Relaxed crystal structures

Ni2Sb2Te5 (P-6m2), relaxed in r2SCAN+rVV10:
{"group": "P-6m2", "cell": {"a": 4.07, "c": 17.266}, "sites": [["Ni", "2g", 0, 0, 0.0786], ["Sb", "2g", 0, 0, 0.2832], ["Te", "1c", "1/3", "2/3", 0], ["Te", "2h", "1/3", "2/3", 0.3869], ["Te", "2i", "2/3", "1/3", 0.1568]]}

Ni2Sb2Te5 (R-3m), relaxed in r2SCAN+rVV10:
{"group": "R-3m", "cell": {"a": 4.02, "c": 99.156}, "sites": [["Te", "3a", 0, 0, 0], ["Sb", "6c", 0, 0, 0.3546], ["Te", "6c", 0, 0, 0.7061], ["Te", "6c", 0, 0, 0.0693], ["Ni", "6c", 0, 0, 0.414], ["Sb", "6c", 0, 0, 0.7605], ["Ni", "6c", 0, 0, 0.4402], ["Te", "6c", 0, 0, 0.1184], ["Te", "6c", 0, 0, 0.814], ["Te", "3b", 0, 0, 0.5]]}

Ni2Sb2Te5 (P-3m1), relaxed in r2SCAN+rVV10:
{"group": "P-3m1", "cell": {"a": 4.007, "c": 116.071}, "sites": [["Te", "1a", 0, 0, 0], ["Sb", "2d", "1/3", "2/3", 0.0182], ["Te", "2d", "2/3", "1/3", 0.0338], ["Te", "2c", 0, 0, 0.0596], ["Ni", "2d", "1/3", "2/3", 0.0694], ["Sb", "2d", "2/3", "1/3", 0.0806], ["Ni", "2d", "1/3", "2/3", 0.0918], ["Te", "2c", 0, 0, 0.1017], ["Te", "2d", "2/3", "1/3", 0.1272], ["Sb", "2d", "1/3", "2/3", 0.1427], ["Te", "2c", 0, 0, 0.1611], ["Sb", "2d", "2/3", "1/3", 0.179], ["Te", "2d", "1/3", "2/3", 0.1947], ["Te", "2c", 0, 0, 0.2221], ["Sb", "2d", "2/3", "1/3", 0.2378], ["Te", "2d", "1/3", "2/3", 0.2558], ["Sb", "2c", 0, 0, 0.274], ["Te", "2d", "2/3", "1/3", 0.2896], ["Te", "2d", "1/3", "2/3", 0.3152], ["Ni", "2c", 0, 0, 0.3251], ["Sb", "2d", "2/3", "1/3", 0.3362], ["Ni", "2c", 0, 0, 0.3474], ["Te", "2d", "1/3", "2/3", 0.3574], ["Te", "2d", "2/3", "1/3", 0.3803], ["Ni", "2c", 0, 0, 0.3909], ["Te", "2d", "1/3", "2/3", 0.4017], ["Te", "2d", "2/3", "1/3", 0.4239], ["Ni", "2c", 0, 0, 0.4346], ["Te", "2d", "1/3", "2/3", 0.4454], ["Te", "2d", "2/3", "1/3", 0.4675], ["Ni", "2c", 0, 0, 0.4782], ["Te", "2d", "1/3", "2/3", 0.489]]}

Ni2Sb2Te5 (P3), relaxed in r2SCAN+rVV10:
{"group": "P3", "cell": {"a": 7.588, "c": 24.428}, "sites": [["Te", "1a", 0, 0, -0.0008], ["Te", "1b", "1/3", "2/3", 0], ["Te", "1c", "2/3", "1/3", -0.0005], ["Sb", "3d", 0.3335, -0.001, 0.0784], ["Te", "3d", 0.6665, 0.0032, 0.1466], ["Sb", "3d", 0.6679, 0.0011, 0.92], ["Te", "3d", 0.336, 0.0037, 0.8521], ["Te", "1c", "2/3", "1/3", 0.2827], ["Te", "3d", 0.1744, 0.837, 0.2847], ["Ni", "1a", 0, 0, 0.3378], ["Ni", "3d", 0.5055, 0.0017, 0.3383], ["Te", "1b", "1/3", "2/3", 0.3964], ["Te", "3d", 0.8374, 0.1709, 0.3906], ["Te", "1c", "2/3", "1/3", 0.5064], ["Te", "3d", 0.165, 0.8322, 0.5011], ["Ni", "3d", 0.4969, -0.0015, 0.554], ["Sb", "1b", "1/3", "2/3", 0.6085], ["Sb", "3d", 0.836, 0.1526, 0.6098], ["Ni", "3d", 0.4932, 0.0017, 0.6619], ["Te", "1c", "2/3", "1/3", 0.712], ["Te", "3d", 0.1609, 0.8246, 0.7141]]}

Ni2Sb2Te5 (Cm), relaxed in r2SCAN+rVV10:
{"group": "Cm", "cell": {"a": 20.896, "b": 3.959, "c": 8.79, "beta": 140.96}, "sites": [["Sb", "2a", 0, 0, 0], ["Ni", "2a", 0.6782, 0, 0.0304], ["Ni", "2a", 0.3292, 0, -0.014], ["Sb", "2a", 0.8529, 0, 0.2198], ["Te", "2a", 0.162, 0, -0.1853], ["Te", "2a", 0.2174, 0, 0.2841], ["Te", "2a", 0.7876, 0, -0.2717], ["Te", "2a", 0.4793, 0, -0.291], ["Te", "2a", 0.5204, 0, 0.2904]]}

Ni2Sb2Te5 (C2/m), relaxed in r2SCAN+rVV10:
{"group": "I2/m", "cell": {"a": 20.636, "b": 3.963, "c": 11.389, "beta": 94.03}, "sites": [["Sb", "4i", 0.1634, 0, 0.2501], ["Te", "4i", 0.7274, 0, 0.9227], ["Te", "4i", 0.0449, 0, 0.3794], ["Te", "4i", 0.5861, 0, 0.6066], ["Ni", "4i", 0.4933, 0, 0.7579], ["Te", "4i", 0.3871, 0, 0.8686], ["Te", "4i", 0.9371, 0, 0.1466], ["Ni", "4i", 0.8352, 0, 0.2577], ["Sb", "4i", 0.7248, 0, 0.3484]]}

Ni2SbTe6 (C2/m), no spin, relaxed in r2SCAN+rVV10:
{"group": "C2/m", "cell": {"a": 13.216, "b": 3.968, "c": 8.817, "beta": 96.45}, "sites": [["Ni", "4i", 0.3242, 0, 0.6683], ["Sb", "2a", 0, 0, 0], ["Te", "4i", 0.1498, 0, 0.5116], ["Te", "4i", 0.2162, 0, 0.1533], ["Te", "4i", 0.4783, 0, 0.2464]]}

Ni2Sb2Te5 (C2/m), relaxed in r2SCAN+rVV10:
{"group": "C2/m", "cell": {"a": 13.316, "b": 3.963, "c": 34.911, "beta": 95.72}, "sites": [["Sb", "4i", 0.1131, 0, 0.0144], ["Te", "4i", 0.3284, 0, 0.0522], ["Te", "4i", 0.5979, 0, 0.0755], ["Ni", "4i", 0.7927, 0, 0.0989], ["Sb", "4i", 0.9703, 0, 0.1339], ["Te", "4i", 0.2764, 0, 0.146], ["Ni", "4i", 0.4529, 0, 0.1804], ["Te", "4i", 0.6336, 0, 0.2111], ["Te", "4i", 0.9292, 0, 0.2251], ["Ni", "4i", 0.1078, 0, 0.2578], ["Te", "4i", 0.2964, 0, 0.2853], ["Te", "4i", 0.5677, 0, 0.3066], ["Sb", "4i", 0.7765, 0, 0.3456], ["Sb", "4i", 1.0067, 0, 0.3723], ["Te", "4i", 0.2157, 0, 0.4116], ["Te", "4i", 0.4853, 0, 0.433], ["Ni", "4i", 0.676, 0, 0.4592], ["Te", "4i", 0.8518, 0, 0.4948]]}

Ni4Sb5Te9 (C2/m), no spin, relaxed in r2SCAN+rVV10:
{"group": "C2/m", "cell": {"a": 13.203, "b": 3.965, "c": 34.852, "beta": 94.01}, "sites": [["Sb", "4i", 0.1126, 0, 0.015], ["Te", "4i", 0.3267, 0, 0.0519], ["Te", "4i", 0.5942, 0, 0.0763], ["Ni", "4i", 0.7896, 0, 0.0992], ["Sb", "4i", 0.9669, 0, 0.1332], ["Te", "4i", 0.2727, 0, 0.1469], ["Ni", "4i", 0.4482, 0, 0.1792], ["Te", "4i", 0.6231, 0, 0.2117], ["Sb", "4i", 0.9293, 0, 0.2255], ["Ni", "4i", 0.1068, 0, 0.2594], ["Te", "4i", 0.3018, 0, 0.2824], ["Te", "4i", 0.5697, 0, 0.307], ["Sb", "4i", 0.7804, 0, 0.344], ["Sb", "4i", 1.0077, 0, 0.3736], ["Te", "4i", 0.2203, 0, 0.4106], ["Te", "4i", 0.4869, 0, 0.4341], ["Ni", "4i", 0.6781, 0, 0.4592], ["Te", "4i", 0.8522, 0, 0.4947]]}

Ni2Sb2Te5 (P3m1), relaxed in r2SCAN+rVV10:
{"group": "P3m1", "cell": {"a": 3.998, "c": 115.646}, "sites": [["Te", "1b", "1/3", "2/3", 0], ["Ni", "1c", "2/3", "1/3", 0.0108], ["Te", "1a", 0, 0, 0.0214], ["Te", "1b", "1/3", "2/3", 0.0459], ["Sb", "1c", "2/3", "1/3", 0.0618], ["Te", "1a", 0, 0, 0.08], ["Sb", "1b", "1/3", "2/3", 0.0984], ["Te", "1c", "2/3", "1/3", 0.1143], ["Te", "1a", 0, 0, 0.1381], ["Ni", "1b", "1/3", "2/3", 0.1488], ["Te", "1c", "2/3", "1/3", 0.1595], ["Te", "1a", 0, 0, 0.1832], ["Sb", "1b", "1/3", "2/3", 0.1991], ["Te", "1c", "2/3", "1/3", 0.2174], ["Sb", "1a", 0, 0, 0.2357], ["Te", "1b", "1/3", "2/3", 0.2517], ["Te", "1c", "2/3", "1/3", 0.2755], ["Ni", "1a", 0, 0, 0.2862], ["Te", "1b", "1/3", "2/3", 0.2969], ["Te", "1c", "2/3", "1/3", 0.3207], ["Sb", "1a", 0, 0, 0.3367], ["Te", "1b", "1/3", "2/3", 0.355], ["Sb", "1c", "2/3", "1/3", 0.3733], ["Te", "1a", 0, 0, 0.3893], ["Te", "1b", "1/3", "2/3", 0.4129], ["Ni", "1c", "2/3", "1/3", 0.4236], ["Te", "1a", 0, 0, 0.4343], ["Te", "1b", "1/3", "2/3", 0.4582], ["Sb", "1c", "2/3", "1/3", 0.4741], ["Te", "1a", 0, 0, 0.4924], ["Sb", "1b", "1/3", "2/3", 0.5107], ["Te", "1c", "2/3", "1/3", 0.5266], ["Te", "1a", 0, 0, 0.5511], ["Ni", "1b", "1/3", "2/3", 0.5618], ["Te", "1c", "2/3", "1/3", 0.5725], ["Te", "1a", 0, 0, 0.5956], ["Ni", "1b", "1/3", "2/3", 0.6057], ["Sb", "1c", "2/3", "1/3", 0.6169], ["Ni", "1b", "1/3", "2/3", 0.6281], ["Te", "1a", 0, 0, 0.638], ["Te", "1c", "2/3", "1/3", 0.6637], ["Sb", "1b", "1/3", "2/3", 0.6793], ["Te", "1a", 0, 0, 0.6978], ["Sb", "1c", "2/3", "1/3", 0.7159], ["Te", "1b", "1/3", "2/3", 0.7317], ["Te", "1a", 0, 0, 0.7568], ["Ni", "1c", "2/3", "1/3", 0.7675], ["Te", "1b", "1/3", "2/3", 0.7783], ["Te", "1a", 0, 0, 0.8012], ["Ni", "1c", "2/3", "1/3", 0.8113], ["Sb", "1b", "1/3", "2/3", 0.8226], ["Ni", "1c", "2/3", "1/3", 0.8336], ["Te", "1a", 0, 0, 0.8437], ["Te", "1b", "1/3", "2/3", 0.8679], ["Ni", "1c", "2/3", "1/3", 0.878], ["Sb", "1a", 0, 0, 0.8891], ["Ni", "1c", "2/3", "1/3", 0.9003], ["Te", "1b", "1/3", "2/3", 0.9103], ["Te", "1a", 0, 0, 0.9346], ["Ni", "1c", "2/3", "1/3", 0.9446], ["Sb", "1b", "1/3", "2/3", 0.9556], ["Ni", "1c", "2/3", "1/3", 0.9669], ["Te", "1a", 0, 0, 0.977]]}

Ni2Sb2Te5 (P-3m1), relaxed in r2SCAN+rVV10:
{"group": "P-3m1", "cell": {"a": 3.965, "c": 83.891}, "sites": [["Te", "1a", 0, 0, 0], ["Sb", "2d", "1/3", "2/3", 0.0253], ["Te", "2d", "2/3", "1/3", 0.0473], ["Te", "2c", 0, 0, 0.0842], ["Sb", "2d", "1/3", "2/3", 0.1062], ["Te", "2d", "2/3", "1/3", 0.1317], ["Sb", "2c", 0, 0, 0.157], ["Te", "2d", "1/3", "2/3", 0.1791], ["Te", "2d", "2/3", "1/3", 0.2131], ["Ni", "2c", 0, 0, 0.228], ["Te", "2d", "1/3", "2/3", 0.243], ["Te", "2d", "2/3", "1/3", 0.2751], ["Ni", "2c", 0, 0, 0.2891], ["Sb", "2d", "1/3", "2/3", 0.3036], ["Te", "2d", "2/3", "1/3", 0.3336], ["Ni", "2c", 0, 0, 0.3489], ["Te", "2d", "1/3", "2/3", 0.3637], ["Te", "2d", "2/3", "1/3", 0.3959], ["Ni", "2c", 0, 0, 0.4098], ["Sb", "2d", "1/3", "2/3", 0.4244], ["Te", "2d", "2/3", "1/3", 0.4542], ["Ni", "2c", 0, 0, 0.4696], ["Te", "2d", "1/3", "2/3", 0.4846]]}

Ni2Sb2Te5 (P3), relaxed in r2SCAN:
{"group": "P3", "cell": {"a": 7.626, "c": 25.129}, "sites": [["Te", "1a", 0, 0, -0.0008], ["Te", "1b", "1/3", "2/3", 0.0002], ["Te", "1c", "2/3", "1/3", -0.0006], ["Sb", "3d", 0.3335, -0.0014, 0.0769], ["Te", "3d", 0.666, 0.0013, 0.1428], ["Sb", "3d", 0.6684, 0.0017, 0.9217], ["Te", "3d", 0.3348, 0.0024, 0.8561], ["Te", "1c", "2/3", "1/3", 0.2872], ["Te", "3d", 0.1715, 0.8344, 0.2884], ["Ni", "1a", 0, 0, 0.3401], ["Ni", "3d", 0.5029, 0.0011, 0.3407], ["Te", "1b", "1/3", "2/3", 0.3968], ["Te", "3d", 0.8357, 0.1688, 0.3913], ["Te", "1c", "2/3", "1/3", 0.5075], ["Te", "3d", 0.1664, 0.8321, 0.5021], ["Ni", "3d", 0.4981, -0.0011, 0.5537], ["Sb", "1b", "1/3", "2/3", 0.6063], ["Sb", "3d", 0.8378, 0.156, 0.6081], ["Ni", "3d", 0.4964, 0.0007, 0.6589], ["Te", "1c", "2/3", "1/3", 0.7068], ["Te", "3d", 0.1673, 0.8254, 0.7105]]}

Ni2Sb2Te5 (P1), relaxed in r2SCAN+rVV10:
{"group": "P1", "cell": {"a": 7.609, "b": 7.579, "c": 24.506, "alpha": 94.11, "beta": 91.77, "gamma": 119.86}, "sites": [["Te", "1a", 0, 0, 0], ["Te", "1a", 0.3285, 0.662, -0.0004], ["Te", "1a", 0.6627, 0.3252, 0.0001], ["Sb", "1a", 0.3532, 0.028, 0.0792], ["Sb", "1a", 0.0184, 0.3584, 0.0793], ["Sb", "1a", 0.6853, 0.6926, 0.0782], ["Te", "1a", 0.7059, 0.0458, 0.1473], ["Te", "1a", 0.0317, 0.7189, 0.147], ["Te", "1a", 0.3801, 0.3916, 0.1468], ["Sb", "1a", 0.6383, -0.0352, 0.92], ["Sb", "1a", -0.0257, 0.633, 0.9203], ["Sb", "1a", 0.3058, 0.2985, 0.9206], ["Te", "1a", 0.2848, -0.0634, 0.8525], ["Te", "1a", -0.0437, 0.2755, 0.8524], ["Te", "1a", 0.6223, 0.6058, 0.853], ["Te", "1a", 0.7284, 0.2879, 0.2836], ["Te", "1a", 0.2365, 0.7854, 0.2836], ["Te", "1a", 0.2206, 0.277, 0.2841], ["Te", "1a", 0.7295, 0.7834, 0.2827], ["Ni", "1a", 0.0752, -0.0362, 0.3374], ["Ni", "1a", 0.5822, -0.0261, 0.3381], ["Ni", "1a", 0.0751, 0.4712, 0.3373], ["Ni", "1a", 0.5718, 0.4697, 0.3373], ["Te", "1a", 0.4221, 0.6579, 0.3899], ["Te", "1a", 0.928, 0.1573, 0.3938], ["Te", "1a", 0.92, 0.6529, 0.3911], ["Te", "1a", 0.4225, 0.1547, 0.3898], ["Te", "1a", 0.7898, 0.3549, 0.5014], ["Te", "1a", 0.2822, 0.8618, 0.5048], ["Te", "1a", 0.3108, 0.3772, 0.5101], ["Te", "1a", 0.7901, 0.8736, 0.5014], ["Ni", "1a", 0.6345, 0.0495, 0.5569], ["Ni", "1a", 0.1311, 0.5425, 0.556], ["Ni", "1a", 0.1314, 0.0536, 0.5561], ["Sb", "1a", 0.4772, 0.7377, 0.6108], ["Sb", "1a", 0.9779, 0.2346, 0.6134], ["Sb", "1a", 0.965, 0.7267, 0.6068], ["Sb", "1a", 0.4768, 0.2283, 0.611], ["Ni", "1a", 0.1554, 0.0755, 0.665], ["Ni", "1a", 0.1565, 0.5956, 0.6646], ["Ni", "1a", 0.6483, 0.5804, 0.6604], ["Te", "1a", 0.8677, 0.5086, 0.7246], ["Te", "1a", 0.3948, 0.9644, 0.7061], ["Te", "1a", 0.3324, 0.4356, 0.7152], ["Te", "1a", 0.8679, 0.8998, 0.7253]]}

Ni2Sb2Te5 (C2/m), relaxed in r2SCAN+rVV10:
{"group": "C2/m", "cell": {"a": 13.2, "b": 3.951, "c": 17.742, "beta": 95.5}, "sites": [["Ni", "4i", 0.0142, 0, 0.2632], ["Ni", "4i", 0.3297, 0, 0.5718], ["Sb", "4i", 0.1917, 0, 0.3364], ["Sb", "4i", 0.3388, 0, 0.0918], ["Te", "4i", 0.1202, 0, 0.033], ["Te", "4i", 0.1451, 0, 0.5179], ["Te", "4i", 0.1818, 0, 0.7834], ["Te", "4i", 0.444, 0, 0.8218], ["Te", "4i", 0.4971, 0, 0.3547]]}
